Relaxed structures from a DFT study of W on Al's site paired with one Al vacancy in Al5W (P6322)

They can include metastable forms and reference structures, such as a clean host or a free molecule. Learned potentials proposed many of the starting structures, and made any amorphous part.

A periodic cell (Al178W37), relaxed in r2SCAN:
215
Lattice="7.3038 -12.6506 0 -7.3038 -12.6506 0 0 0 -17.6674" pbc="T T T"
Al -1.618 -19.686 -17.653
Al -1.643 -16.874 -17.66
Al 3.256 -14.064 -17.663
Al -4.042 -7.019 -17.661
Al 3.257 -5.646 -17.664
Al 3.264 -16.875 -17.638
Al 0.82 -15.438 -17.641
W 0.002 -22.483 -15.466
Al 0.005 -19.677 -15.46
W -2.427 -18.274 -15.463
W 2.433 -18.271 -15.461
Al -2.43 -15.461 -15.466
W -4.859 -14.061 -15.467
W -0.004 -14.061 -15.464
W 4.867 -14.062 -15.459
Al -2.434 -12.647 -15.464
Al 2.435 -12.647 -15.466
Al -4.864 -11.246 -15.463
Al 0.002 -11.246 -15.465
Al 4.863 -11.248 -15.462
W -2.43 -9.839 -15.457
W 2.435 -9.839 -15.46
Al -4.865 -8.436 -15.46
Al 0.004 -8.436 -15.459
Al 4.864 -8.441 -15.457
Al -2.43 -7.03 -15.46
Al 2.437 -7.032 -15.463
W 0.005 -5.628 -15.454
Al -2.42 -4.221 -15.453
Al 2.437 -4.22 -15.461
Al 0.003 -2.814 -15.459
Al 0.002 -0.002 -15.463
Al 0.002 -16.871 -15.404
Al 2.436 -15.463 -15.449
Al 1.611 -22.506 -13.252
Al -0.794 -21.088 -13.25
Al -3.228 -16.867 -13.254
Al -3.259 -14.069 -13.252
Al -5.663 -12.651 -13.255
Al -0.797 -12.647 -13.256
Al -3.256 -11.226 -13.252
Al 1.614 -11.232 -13.252
Al 6.481 -11.229 -13.254
Al -0.82 -9.853 -13.252
Al -3.228 -8.434 -13.25
Al 4.047 -7.016 -13.251
Al 1.614 -5.641 -13.251
Al 1.613 -2.795 -13.253
Al 1.616 -19.661 -13.248
Al -0.829 -18.298 -13.242
Al 1.651 -16.87 -13.239
Al -0.824 -15.435 -13.245
Al 4.053 -15.447 -13.242
Al 1.614 -14.07 -13.249
Al 6.48 -14.073 -13.25
Al 4.074 -12.652 -13.249
Al 4.044 -9.858 -13.249
Al 1.64 -8.437 -13.248
Al -0.819 -7.015 -13.249
Al -3.252 -5.638 -13.248
Al -0.792 -4.22 -13.245
Al -0.003 -14.049 -11.051
Al -0.004 -22.489 -11.04
Al 2.433 -21.082 -11.041
W -0.002 -19.677 -11.046
Al -2.441 -18.275 -11.043
Al 2.438 -18.269 -11.034
Al -0.005 -16.869 -11.04
Al 4.862 -16.868 -11.025
W -2.438 -15.465 -11.048
W 2.429 -15.464 -11.04
Al -4.874 -14.055 -11.045
Al 4.863 -14.056 -11.036
Al -2.441 -12.644 -11.04
Al 2.433 -12.649 -11.03
Al 7.299 -12.649 -11.04
W -4.874 -11.242 -11.046
W -0.004 -11.242 -11.048
W 4.865 -11.244 -11.039
Al -2.437 -9.837 -11.043
Al 2.435 -9.845 -11.039
Al -0.002 -8.433 -11.039
Al 4.867 -8.436 -11.037
W -2.437 -7.026 -11.041
W 2.432 -7.029 -11.044
Al -0.006 -5.621 -11.038
Al 2.43 -4.218 -11.043
W -0.004 -2.811 -11.043
Al 0.813 -15.437 -8.854
Al -1.632 -14.066 -8.851
Al 0.817 -23.876 -8.829
Al 0.787 -21.085 -8.834
Al -1.615 -19.659 -8.836
Al 3.252 -19.655 -8.829
Al 0.819 -18.292 -8.839
Al -1.651 -16.862 -8.84
Al 3.211 -16.84 -8.8
Al -4.058 -15.445 -8.838
Al 5.682 -15.445 -8.824
Al 3.237 -14.062 -8.818
Al 5.654 -12.651 -8.827
Al -4.083 -12.645 -8.834
Al 0.795 -12.639 -8.836
Al -1.613 -11.232 -8.832
Al 3.242 -11.25 -8.803
Al -4.049 -9.853 -8.836
Al 0.814 -9.851 -8.836
Al 5.679 -9.86 -8.825
Al -1.644 -8.427 -8.833
Al 3.224 -8.435 -8.835
Al 0.816 -7.011 -8.832
Al -1.627 -5.63 -8.82
Al 3.25 -5.639 -8.833
Al 0.785 -4.214 -8.831
Al 0.814 -1.422 -8.832
Al 0.001 -16.848 -6.671
W -0.058 -14.058 -6.701
W -0.003 -22.48 -6.618
Al -0.003 -19.668 -6.623
W -2.432 -18.268 -6.623
W 2.421 -18.272 -6.617
Al 4.837 -16.841 -6.598
Al -2.43 -15.458 -6.629
Al 2.361 -15.394 -6.559
W -4.871 -14.062 -6.626
W 4.852 -14.057 -6.618
Al 7.296 -12.65 -6.62
Al -2.432 -12.645 -6.624
Al 0.007 -11.254 -6.628
Al 4.846 -11.251 -6.62
Al -4.867 -11.245 -6.625
W -2.435 -9.832 -6.633
W 2.428 -9.818 -6.639
Al -4.868 -8.433 -6.625
Al -0.003 -8.432 -6.625
Al 4.866 -8.43 -6.627
Al -2.438 -7.02 -6.62
Al 2.429 -7.027 -6.622
W -0.003 -5.621 -6.627
Al 2.428 -4.217 -6.627
Al -0.011 -2.811 -6.622
Al 2.372 -12.705 -6.521
Al -0.793 -21.078 -4.413
Al -3.255 -19.657 -4.424
Al 1.623 -19.663 -4.43
Al -0.812 -18.27 -4.418
Al 4.048 -18.276 -4.419
Al -3.225 -16.851 -4.438
Al 1.654 -16.795 -4.407
Al -0.725 -15.379 -4.443
Al 3.934 -15.376 -4.393
Al -3.226 -14.067 -4.426
Al 6.464 -14.073 -4.412
Al -5.659 -12.651 -4.42
Al -0.683 -12.695 -4.45
Al 4.055 -12.642 -4.417
Al -3.233 -11.239 -4.422
Al 1.637 -11.243 -4.417
Al 6.47 -11.234 -4.419
Al -5.683 -9.858 -4.418
Al -0.807 -9.877 -4.423
Al 4.051 -9.851 -4.419
Al -3.219 -8.442 -4.418
Al 1.649 -8.443 -4.416
Al -0.825 -7.009 -4.416
Al 1.605 -5.633 -4.419
Al -0.813 -4.202 -4.419
Al 1.613 -2.792 -4.418
Al 0.077 -14.051 -2.258
Al 2.433 -12.72 -2.303
Al 0.005 -22.494 -2.212
W 0.003 -19.683 -2.209
Al -2.435 -18.281 -2.211
Al 2.447 -18.29 -2.205
W 0.017 -16.833 -2.206
W -2.413 -15.469 -2.218
Al -4.857 -14.055 -2.216
Al 4.861 -14.06 -2.207
Al -7.3 -12.653 -2.213
Al -2.403 -12.655 -2.241
W 0.011 -11.271 -2.211
W -4.865 -11.248 -2.21
W 4.893 -11.239 -2.196
Al 2.44 -9.862 -2.213
Al -2.425 -9.847 -2.213
Al -4.861 -8.444 -2.214
Al 0.006 -8.44 -2.216
Al 4.869 -8.441 -2.211
W -2.439 -7.03 -2.205
W 2.447 -7.026 -2.21
Al 0.001 -5.622 -2.211
Al -2.427 -4.214 -2.223
Al 2.436 -4.219 -2.215
W 0.009 -2.81 -2.205
W 2.449 -15.524 -2.131
Al 0.801 -21.085 -0.007
Al 0.836 -18.289 -0.002
Al -4.038 -15.451 -0.01
Al -6.477 -14.073 -0.003
Al -1.605 -14.049 -0.009
Al -4.064 -12.655 -0.013
Al 0.811 -12.653 -0.003
Al 5.669 -12.655 0
Al -6.478 -11.235 -0.003
Al -1.613 -11.228 -0.006
Al 3.245 -11.249 -0.025
Al -4.041 -9.857 -0.003
Al 0.824 -9.863 -0.006
Al 5.692 -9.86 0
Al 3.226 -8.452 -0.007
Al -1.639 -8.435 -0.003
Al 0.827 -7.014 -0.006
Al -1.6 -5.64 0
Al 0.797 -4.218 0
Al -1.616 -2.797 -0.005

A periodic cell (Al178W37), relaxed in r2SCAN:
215
Lattice="7.3038 -12.6506 0 -7.3038 -12.6506 0 0 0 -17.6674" pbc="T T T"
Al 3.248 -16.865 -17.652
Al -4.051 -15.46 -17.663
Al 0.809 -15.436 -17.661
Al -4.046 -7.014 -17.662
Al 3.245 -5.648 -17.658
Al -1.629 -19.7 -17.644
Al 0.828 -18.298 -17.648
Al -1.658 -16.895 -17.627
Al -1.631 -14.056 -17.647
W -0.002 -22.482 -15.465
Al 0.001 -19.678 -15.454
W -2.433 -18.278 -15.457
W 2.433 -18.267 -15.461
Al 2.431 -15.461 -15.461
W -4.865 -14.058 -15.462
W -0.006 -14.06 -15.466
W 4.86 -14.06 -15.469
Al 7.302 -12.651 -15.461
Al -2.44 -12.641 -15.456
Al 2.426 -12.648 -15.471
Al -4.87 -11.244 -15.459
Al 0 -11.248 -15.471
Al 4.862 -11.247 -15.464
W -2.433 -9.838 -15.457
W 2.43 -9.84 -15.459
Al -4.867 -8.434 -15.457
Al -0.002 -8.437 -15.462
Al 4.858 -8.444 -15.452
Al -2.433 -7.028 -15.462
Al 2.43 -7.033 -15.461
W -0.002 -5.626 -15.457
Al -2.427 -4.219 -15.454
Al 2.429 -4.221 -15.456
Al 0 -2.814 -15.46
Al 0.001 -16.865 -15.399
Al -2.437 -15.461 -15.449
Al -0.819 -23.876 -13.253
Al 1.613 -22.505 -13.252
Al 4.053 -15.442 -13.251
Al 1.615 -14.068 -13.256
Al 6.481 -14.07 -13.253
Al -5.661 -12.652 -13.251
Al -0.795 -12.645 -13.256
Al 4.076 -12.649 -13.257
Al 1.614 -11.227 -13.256
Al -0.819 -9.852 -13.254
Al 4.045 -9.857 -13.25
Al 1.638 -8.432 -13.25
Al -0.82 -7.011 -13.25
Al -0.794 -21.085 -13.246
Al 1.615 -19.659 -13.247
Al -0.829 -18.294 -13.238
Al -3.23 -16.866 -13.246
Al 1.652 -16.868 -13.24
Al -0.824 -15.432 -13.242
Al -3.258 -14.067 -13.246
Al -3.256 -11.222 -13.249
Al -3.227 -8.431 -13.25
Al 4.046 -7.012 -13.249
Al -3.254 -5.636 -13.249
Al 1.615 -5.636 -13.248
Al -0.789 -4.217 -13.248
Al 1.614 -2.792 -13.249
Al 0.004 -14.046 -11.054
W 0.001 -11.237 -11.05
Al 0.003 -22.485 -11.039
Al -2.433 -21.079 -11.038
Al 2.434 -21.08 -11.039
W 0.002 -19.669 -11.039
Al -2.437 -18.268 -11.038
Al 2.435 -18.269 -11.037
Al -4.867 -16.859 -11.03
Al 0.001 -16.863 -11.035
W -2.432 -15.458 -11.043
W 2.437 -15.458 -11.048
Al -4.866 -14.056 -11.036
Al 4.873 -14.052 -11.043
Al -7.3 -12.647 -11.039
Al -2.435 -12.641 -11.04
Al 2.443 -12.644 -11.044
W -4.87 -11.24 -11.045
W 4.874 -11.238 -11.047
Al -2.434 -9.833 -11.043
Al 2.437 -9.834 -11.046
Al -0.001 -8.427 -11.042
W -2.435 -7.022 -11.044
W 2.436 -7.022 -11.043
Al 0.003 -5.616 -11.039
Al -2.433 -4.213 -11.037
W 0.003 -2.808 -11.042
Al 0.831 -15.432 -8.855
Al -1.612 -14.06 -8.851
Al 0.807 -12.629 -8.854
Al 0.824 -23.87 -8.829
Al -1.61 -22.503 -8.829
Al 0.791 -21.07 -8.826
Al -1.611 -19.653 -8.83
Al 3.255 -19.656 -8.831
Al -4.047 -18.281 -8.826
Al 0.816 -18.272 -8.817
Al -1.639 -16.857 -8.833
Al 3.231 -16.86 -8.833
Al -4.019 -15.441 -8.805
Al -6.472 -14.072 -8.829
Al 3.253 -14.065 -8.833
Al -4.072 -12.642 -8.831
Al 5.665 -12.649 -8.832
Al -1.607 -11.23 -8.833
Al 3.264 -11.22 -8.84
Al -4.044 -9.854 -8.835
Al 0.823 -9.843 -8.84
Al -1.642 -8.426 -8.835
Al 3.23 -8.425 -8.835
Al 0.824 -7.008 -8.832
Al -1.61 -5.634 -8.832
Al 0.802 -4.209 -8.825
Al -1.608 -2.79 -8.83
W 0.037 -13.997 -6.713
W 0.001 -22.474 -6.617
Al -2.434 -21.076 -6.625
Al -0.005 -19.639 -6.613
W -2.425 -18.256 -6.618
W 2.434 -18.269 -6.622
Al -4.843 -16.853 -6.612
Al -0.011 -16.782 -6.606
Al 2.415 -15.458 -6.628
Al -2.331 -15.434 -6.568
W -4.858 -14.053 -6.618
W 4.868 -14.06 -6.623
Al -2.418 -12.659 -6.628
Al -7.295 -12.648 -6.619
Al 2.439 -12.64 -6.632
Al -4.861 -11.244 -6.623
Al 0.005 -11.239 -6.635
Al 4.869 -11.242 -6.625
W -2.433 -9.832 -6.63
W 2.436 -9.827 -6.636
Al -4.867 -8.434 -6.627
Al 0 -8.432 -6.625
Al -2.435 -7.023 -6.623
Al 2.437 -7.02 -6.624
W 0.003 -5.621 -6.628
Al -2.435 -4.214 -6.623
Al 0.007 -2.812 -6.623
Al 1.532 -14.111 -4.46
Al -0.783 -12.74 -4.46
Al -0.798 -21.056 -4.416
Al -3.253 -19.653 -4.425
Al 1.615 -19.68 -4.427
Al 4.032 -18.284 -4.421
Al -0.823 -18.206 -4.405
Al 1.587 -16.863 -4.403
Al -3.166 -16.819 -4.425
Al 4.022 -15.455 -4.42
Al -5.677 -15.445 -4.412
Al -3.169 -14.125 -4.403
Al -5.633 -12.664 -4.411
Al 4.058 -12.662 -4.42
Al -3.244 -11.253 -4.421
Al 1.612 -11.239 -4.432
Al 6.48 -11.231 -4.418
Al -5.689 -9.862 -4.415
Al -0.822 -9.887 -4.425
Al 4.046 -9.857 -4.422
Al -3.222 -8.443 -4.418
Al 1.646 -8.431 -4.42
Al -0.824 -7.012 -4.419
Al 1.624 -5.628 -4.422
Al -0.792 -4.216 -4.419
Al -0.821 -1.423 -4.416
Al -0.043 -14.114 -2.274
Al -0.003 -22.491 -2.212
W -0.009 -19.674 -2.196
Al -2.451 -18.296 -2.2
Al 2.437 -18.281 -2.206
W -0.036 -16.879 -2.169
W -2.4 -15.516 -2.162
W 2.406 -15.472 -2.21
Al -4.858 -14.066 -2.206
Al 4.86 -14.06 -2.214
Al -2.427 -12.67 -2.226
Al 2.41 -12.668 -2.238
W -0.007 -11.27 -2.222
W 4.868 -11.252 -2.211
W -4.87 -11.247 -2.206
Al -2.435 -9.851 -2.214
Al 2.428 -9.851 -2.217
Al -4.865 -8.445 -2.208
Al -0.006 -8.444 -2.221
Al 4.859 -8.446 -2.215
W -2.446 -7.024 -2.211
W 2.442 -7.028 -2.208
Al 0.001 -5.625 -2.213
Al -2.431 -4.217 -2.217
Al 2.435 -4.226 -2.217
W -0.006 -2.812 -2.206
Al 0.003 -0.003 -2.216
Al 0.795 -21.086 -0.002
Al 5.688 -15.446 -0.004
Al 3.245 -14.07 -0.014
Al -4.075 -12.657 -0.006
Al 0.78 -12.67 -0.024
Al 5.661 -12.654 -0.007
Al -6.483 -11.235 -0.002
Al -1.623 -11.23 -0.007
Al 3.244 -11.239 -0.012
Al -4.047 -9.86 0
Al 0.815 -9.87 -0.01
Al 5.686 -9.864 -0.004
Al 3.216 -8.451 -0.002
Al -1.646 -8.435 -0.006
Al 0.818 -7.018 -0.005
Al -1.607 -5.641 -0.004
Al 0.792 -4.222 -0.002
Al 0.823 -1.425 -0.004

A periodic cell (Al178W37), relaxed in r2SCAN:
215
Lattice="7.3038 -12.6506 0 -7.3038 -12.6506 0 0 0 -17.6674" pbc="T T T"
Al -1.625 -19.687 -17.655
Al 0.832 -18.295 -17.66
Al -1.661 -16.873 -17.654
Al 3.251 -16.874 -17.651
Al 3.235 -14.072 -17.659
Al 0.788 -12.643 -17.659
Al -1.624 -11.218 -17.665
Al -4.05 -7.019 -17.66
Al 3.248 -5.642 -17.665
Al 0.793 -15.43 -17.619
Al -1.645 -14.046 -17.646
W -0.004 -22.483 -15.468
Al -0.002 -19.677 -15.46
W -2.432 -18.274 -15.461
W 2.429 -18.271 -15.46
Al -2.44 -15.463 -15.455
Al 2.432 -15.465 -15.451
W -4.867 -14.06 -15.467
W -0.013 -14.056 -15.456
W 4.858 -14.059 -15.464
Al -2.444 -12.638 -15.451
Al 2.429 -12.645 -15.456
Al 7.294 -12.65 -15.473
Al -4.875 -11.243 -15.463
Al -0.006 -11.24 -15.459
Al 4.865 -11.249 -15.468
W -2.436 -9.835 -15.455
W 2.43 -9.836 -15.456
Al -4.869 -8.433 -15.46
Al -0.002 -8.43 -15.461
Al 4.861 -8.441 -15.458
Al -2.433 -7.021 -15.464
Al 2.429 -7.029 -15.463
W -0.004 -5.624 -15.462
Al -2.428 -4.219 -15.464
Al 2.428 -4.219 -15.46
Al -0.007 -2.812 -15.464
Al -0.007 -16.873 -15.396
Al -0.82 -23.877 -13.257
Al 1.613 -22.504 -13.254
Al 6.483 -14.069 -13.258
Al -5.663 -12.649 -13.257
Al 4.076 -12.649 -13.255
Al 1.611 -11.225 -13.251
Al 4.046 -9.856 -13.253
Al -0.821 -9.85 -13.25
Al -3.227 -8.428 -13.252
Al -0.821 -7.01 -13.25
Al 4.044 -7.012 -13.253
Al -3.252 -5.634 -13.25
Al 1.61 -5.636 -13.25
Al -0.794 -4.216 -13.251
Al 1.612 -2.792 -13.255
Al -0.794 -21.085 -13.249
Al 1.614 -19.66 -13.249
Al -0.83 -18.295 -13.237
Al -3.23 -16.868 -13.248
Al 1.65 -16.87 -13.238
Al -0.825 -15.433 -13.237
Al 4.052 -15.445 -13.249
Al -3.26 -14.068 -13.248
Al 1.613 -14.07 -13.249
Al -0.796 -12.647 -13.248
Al -3.256 -11.22 -13.247
Al 1.639 -8.431 -13.249
Al 4.874 -14.053 -11.053
Al 0.003 -22.486 -11.044
Al -2.434 -21.079 -11.04
W 0.002 -19.671 -11.043
Al -2.435 -18.27 -11.038
Al 2.441 -18.269 -11.037
Al -4.869 -16.865 -11.041
Al 0.004 -16.86 -11.028
W -2.429 -15.461 -11.042
W 2.433 -15.459 -11.044
Al -4.867 -14.054 -11.042
Al 0.004 -14.053 -11.035
Al -7.297 -12.646 -11.042
Al -2.431 -12.647 -11.037
Al 2.435 -12.643 -11.044
W -4.864 -11.24 -11.046
W -0.001 -11.242 -11.045
W 4.87 -11.238 -11.049
Al -2.432 -9.834 -11.04
Al 2.436 -9.835 -11.044
Al -4.865 -8.43 -11.043
Al -0.001 -8.43 -11.04
W -2.433 -7.024 -11.04
W 2.436 -7.023 -11.044
Al -0.005 -5.618 -11.04
Al -2.432 -4.215 -11.029
W 0.005 -2.808 -11.047
Al 3.262 -14.06 -8.851
Al -1.61 -22.499 -8.835
Al 0.797 -21.08 -8.836
Al -1.608 -19.658 -8.83
Al -4.045 -18.285 -8.83
Al 0.833 -18.289 -8.835
Al -1.637 -16.862 -8.83
Al 3.246 -16.855 -8.821
Al -4.041 -15.442 -8.832
Al 0.855 -15.433 -8.814
Al -1.601 -14.072 -8.829
Al -4.072 -12.649 -8.831
Al 0.802 -12.642 -8.83
Al 5.675 -12.638 -8.849
Al -6.477 -11.225 -8.833
Al -1.608 -11.223 -8.832
Al 3.262 -11.229 -8.835
Al -4.042 -9.855 -8.834
Al 0.824 -9.853 -8.838
Al -1.637 -8.421 -8.829
Al 3.229 -8.429 -8.836
Al -4.043 -7.007 -8.83
Al 0.823 -7.01 -8.838
Al -1.626 -5.616 -8.805
Al 0.797 -4.214 -8.837
Al -1.605 -2.799 -8.837
Al 0.82 -1.419 -8.829
Al 0.039 -16.851 -6.652
W 4.894 -14.008 -6.7
W 0.003 -22.473 -6.624
Al 0.006 -19.667 -6.624
W -2.421 -18.264 -6.617
W 2.438 -18.264 -6.619
Al -2.416 -15.461 -6.619
Al 2.525 -15.442 -6.581
W -4.855 -14.06 -6.622
W 0.015 -14.057 -6.613
Al 2.456 -12.655 -6.626
Al -2.422 -12.647 -6.62
Al -4.867 -11.245 -6.625
Al 0.01 -11.245 -6.623
Al 4.871 -11.243 -6.632
W -2.43 -9.835 -6.628
W 2.434 -9.833 -6.633
Al -4.858 -8.434 -6.629
Al 0.005 -8.435 -6.63
Al 4.869 -8.434 -6.623
Al -2.427 -7.007 -6.621
Al 2.438 -7.024 -6.624
W 0.022 -5.632 -6.642
Al 2.433 -4.215 -6.628
Al -0.011 -2.813 -6.628
Al 0.001 -0.004 -6.619
Al 4.856 -16.786 -6.523
Al -0.796 -21.082 -4.416
Al -3.253 -19.664 -4.425
Al 1.635 -19.675 -4.431
Al -0.801 -18.278 -4.422
Al -3.246 -16.86 -4.431
Al 1.763 -16.827 -4.412
Al -0.792 -15.438 -4.405
Al 6.373 -14.153 -4.437
Al -3.251 -14.07 -4.411
Al 1.721 -14.116 -4.422
Al -5.685 -12.664 -4.419
Al -0.767 -12.658 -4.42
Al 4.086 -12.743 -4.438
Al 6.474 -11.252 -4.426
Al -3.257 -11.234 -4.42
Al 1.63 -11.248 -4.422
Al -5.693 -9.862 -4.418
Al -0.817 -9.865 -4.417
Al 4.046 -9.886 -4.426
Al -3.217 -8.43 -4.421
Al 1.65 -8.436 -4.418
Al -0.819 -7.018 -4.418
Al -3.23 -5.628 -4.427
Al 1.597 -5.637 -4.419
Al -0.812 -4.23 -4.422
Al 1.592 -2.794 -4.423
Al 4.811 -16.817 -2.322
Al 4.805 -14.12 -2.257
Al -0.006 -22.501 -2.216
W 0.001 -19.675 -2.209
Al -2.446 -18.279 -2.209
Al 2.455 -18.285 -2.21
W 0.012 -16.858 -2.179
W -2.438 -15.46 -2.203
Al -4.881 -14.058 -2.213
Al -0.015 -14.028 -2.201
Al 2.43 -12.664 -2.22
Al 7.271 -12.677 -2.24
Al -2.443 -12.64 -2.215
W -4.877 -11.25 -2.21
W -0.005 -11.252 -2.206
W 4.86 -11.252 -2.216
Al -2.438 -9.839 -2.211
Al 2.431 -9.848 -2.214
Al -4.866 -8.445 -2.212
Al 0 -8.436 -2.211
Al 4.859 -8.448 -2.22
W -2.447 -7.044 -2.197
W 2.442 -7.022 -2.212
Al -0.023 -5.617 -2.216
Al 2.417 -4.217 -2.214
W -0.014 -2.813 -2.212
W 2.325 -15.497 -2.148
Al 0.806 -23.89 -0.014
Al 0.792 -21.088 -0.008
Al -4.058 -15.45 -0.007
Al 5.673 -15.452 -0.016
Al -4.088 -12.651 -0.006
Al 5.642 -12.678 -0.032
Al 3.245 -11.232 -0.004
Al -4.054 -9.857 -0.001
Al 0.818 -9.856 -0.001
Al 5.683 -9.867 -0.008
Al -1.645 -8.43 0
Al 3.218 -8.44 -0.003
Al 0.812 -7.007 -0.01
Al -1.62 -5.616 -0.03
Al 0.785 -4.217 -0.004
Al 0.807 -1.42 -0.009

A periodic cell (Al178W37), relaxed in r2SCAN:
215
Lattice="7.3038 -12.6506 0 -7.3038 -12.6506 0 0 0 -17.6674" pbc="T T T"
Al -1.624 -19.683 -17.655
Al -1.647 -16.868 -17.662
Al 3.246 -16.851 -17.659
Al -1.628 -14.031 -17.665
Al -1.624 -11.217 -17.662
Al 0.823 -9.839 -17.653
Al 3.227 -8.434 -17.664
Al 3.254 -5.636 -17.661
Al 0.801 -12.636 -17.648
W 0.004 -22.477 -15.465
Al 0.004 -19.67 -15.463
W -2.426 -18.27 -15.465
W 2.431 -18.262 -15.468
Al -2.43 -15.458 -15.463
Al 2.426 -15.459 -15.468
W -4.86 -14.057 -15.468
W -0.002 -14.059 -15.466
W 4.864 -14.06 -15.464
Al -7.3 -12.65 -15.463
Al -2.437 -12.64 -15.464
Al 2.438 -12.644 -15.459
Al -4.862 -11.245 -15.462
Al -0.001 -11.238 -15.451
Al 4.869 -11.241 -15.459
W -2.432 -9.832 -15.452
W 2.437 -9.833 -15.452
Al -4.865 -8.43 -15.462
Al -0.001 -8.426 -15.458
Al 4.867 -8.437 -15.453
Al -2.433 -7.025 -15.461
Al 2.435 -7.025 -15.459
W 0.001 -5.619 -15.454
Al -2.428 -4.214 -15.457
Al 2.434 -4.215 -15.459
Al 0.003 -2.809 -15.462
Al 0.004 -16.86 -15.418
Al -0.818 -23.878 -13.255
Al 1.616 -19.664 -13.253
Al -3.226 -16.867 -13.253
Al -5.687 -15.442 -13.252
Al 4.051 -15.446 -13.253
Al -3.254 -14.068 -13.251
Al 1.615 -14.071 -13.254
Al -5.658 -12.651 -13.253
Al 4.08 -12.651 -13.253
Al -0.795 -12.648 -13.252
Al -5.686 -9.858 -13.254
Al 4.049 -7.014 -13.251
Al -3.251 -5.639 -13.253
Al -0.82 -1.421 -13.252
Al -0.791 -21.088 -13.249
Al -0.826 -18.296 -13.247
Al 1.652 -16.871 -13.247
Al -0.822 -15.438 -13.248
Al -3.251 -11.228 -13.247
Al 1.615 -11.229 -13.249
Al -0.818 -9.851 -13.245
Al 4.045 -9.856 -13.246
Al -3.226 -8.434 -13.249
Al 1.639 -8.433 -13.246
Al -0.818 -7.014 -13.247
Al 1.615 -5.638 -13.249
Al -0.788 -4.217 -13.249
Al 0 -14.056 -11.052
Al 0.003 -22.494 -11.04
W 0.001 -19.681 -11.046
Al -2.438 -18.279 -11.043
Al 2.441 -18.279 -11.045
Al 0 -16.875 -11.044
W -2.432 -15.469 -11.047
W 2.438 -15.467 -11.049
Al -4.863 -14.053 -11.04
Al 4.872 -14.059 -11.044
Al -7.3 -12.651 -11.039
Al -2.433 -12.652 -11.029
Al 2.44 -12.653 -11.044
W -4.866 -11.248 -11.039
W 0.003 -11.247 -11.043
W 4.872 -11.246 -11.046
Al -2.43 -9.844 -11.037
Al 2.43 -9.842 -11.035
Al -4.866 -8.439 -11.042
Al 0.004 -8.441 -11.028
Al 4.868 -8.438 -11.037
W -2.433 -7.032 -11.042
W 2.436 -7.031 -11.041
Al 0.002 -5.629 -11.039
Al -2.43 -4.221 -11.04
Al 2.436 -4.22 -11.041
W 0.004 -2.814 -11.044
Al 0.83 -15.455 -8.86
Al 0.794 -21.09 -8.832
Al -1.616 -19.669 -8.833
Al 0.827 -18.305 -8.845
Al -1.649 -16.87 -8.842
Al 3.233 -16.874 -8.837
Al -4.05 -15.452 -8.837
Al -6.479 -14.075 -8.834
Al -1.619 -14.077 -8.838
Al 3.251 -14.074 -8.835
Al -4.05 -12.652 -8.803
Al 0.801 -12.657 -8.847
Al 5.66 -12.654 -8.834
Al -1.61 -11.25 -8.82
Al -6.474 -11.235 -8.825
Al 3.257 -11.235 -8.834
Al -4.041 -9.863 -8.832
Al 0.804 -9.882 -8.804
Al 5.693 -9.863 -8.83
Al -1.635 -8.441 -8.826
Al 3.221 -8.443 -8.829
Al -4.044 -7.021 -8.832
Al 0.819 -7.032 -8.822
Al -1.614 -5.648 -8.83
Al 3.25 -5.647 -8.83
Al 0.79 -4.226 -8.835
Al -1.61 -2.798 -8.834
Al -0.002 -16.871 -6.679
W 0.034 -14.115 -6.697
W 0.002 -22.483 -6.618
Al -0.003 -19.675 -6.624
W -2.435 -18.273 -6.624
W 2.432 -18.28 -6.625
Al -2.423 -15.455 -6.628
Al 2.433 -15.465 -6.631
W -4.877 -14.075 -6.632
W 4.866 -14.064 -6.625
Al 2.422 -12.652 -6.626
Al 7.3 -12.653 -6.627
Al -4.851 -11.261 -6.621
Al -0.021 -11.338 -6.571
Al 4.862 -11.249 -6.623
W -2.427 -9.853 -6.625
W 2.432 -9.847 -6.624
Al -0.007 -8.478 -6.597
Al -4.861 -8.446 -6.626
Al 4.862 -8.442 -6.619
Al -2.431 -7.041 -6.621
Al 2.426 -7.039 -6.619
W -0.002 -5.633 -6.628
Al -2.434 -4.221 -6.624
Al 2.426 -4.224 -6.63
Al 0.001 -2.819 -6.625
Al -2.354 -12.677 -6.527
Al 1.538 -14 -4.457
Al -0.802 -21.074 -4.413
Al 1.62 -19.681 -4.435
Al -0.833 -18.264 -4.422
Al 1.633 -16.852 -4.435
Al -3.242 -16.844 -4.442
Al -5.684 -15.437 -4.417
Al 4.022 -15.434 -4.421
Al -0.822 -15.308 -4.45
Al 6.478 -14.074 -4.419
Al -3.245 -14.047 -4.416
Al -5.671 -12.649 -4.419
Al 4.048 -12.65 -4.418
Al -3.257 -11.254 -4.42
Al 1.534 -11.261 -4.399
Al 6.475 -11.228 -4.418
Al -0.833 -9.993 -4.397
Al -5.682 -9.866 -4.417
Al 4.022 -9.87 -4.413
Al -3.214 -8.458 -4.412
Al 1.63 -8.446 -4.409
Al -0.826 -7.038 -4.416
Al 4.043 -7.013 -4.422
Al -3.255 -5.643 -4.426
Al 1.605 -5.644 -4.419
Al -0.796 -4.222 -4.42
Al -0.015 -13.948 -2.262
Al -2.359 -12.616 -2.316
Al 0.001 -22.485 -2.211
W -0.004 -19.664 -2.212
Al -2.448 -18.277 -2.211
Al 2.437 -18.265 -2.216
W -0.022 -16.822 -2.231
W -2.412 -15.46 -2.212
W 2.424 -15.451 -2.218
Al -4.854 -14.039 -2.214
Al 4.863 -14.049 -2.213
Al 2.423 -12.63 -2.217
Al 7.3 -12.648 -2.209
W -4.888 -11.232 -2.197
W 4.875 -11.243 -2.205
Al -2.428 -9.849 -2.207
Al 2.43 -9.835 -2.204
Al -4.864 -8.435 -2.212
Al -0.005 -8.436 -2.217
Al 4.862 -8.441 -2.215
W -2.447 -7.016 -2.206
W 2.448 -7.015 -2.204
Al -0.001 -5.624 -2.212
Al -2.43 -4.208 -2.22
Al 2.429 -4.212 -2.214
W 0.002 -2.806 -2.211
W 0.029 -11.205 -2.132
Al -1.612 -22.505 -0.001
Al 0.799 -21.074 -0.01
Al 3.255 -19.653 0.001
Al 0.825 -18.275 -0.008
Al -4.046 -15.446 -0.008
Al 0.804 -15.407 -0.025
Al 5.693 -15.438 -0.005
Al -6.475 -14.064 -0.007
Al 3.25 -14.058 -0.009
Al -4.053 -12.648 -0.03
Al 5.661 -12.646 0.001
Al -6.48 -11.228 0.001
Al 3.248 -11.224 -0.001
Al -4.047 -9.848 0.001
Al -1.64 -8.431 -0.005
Al 0.82 -7.006 -0.002
Al -1.609 -5.634 -0.001
Al 0.792 -4.214 -0.003
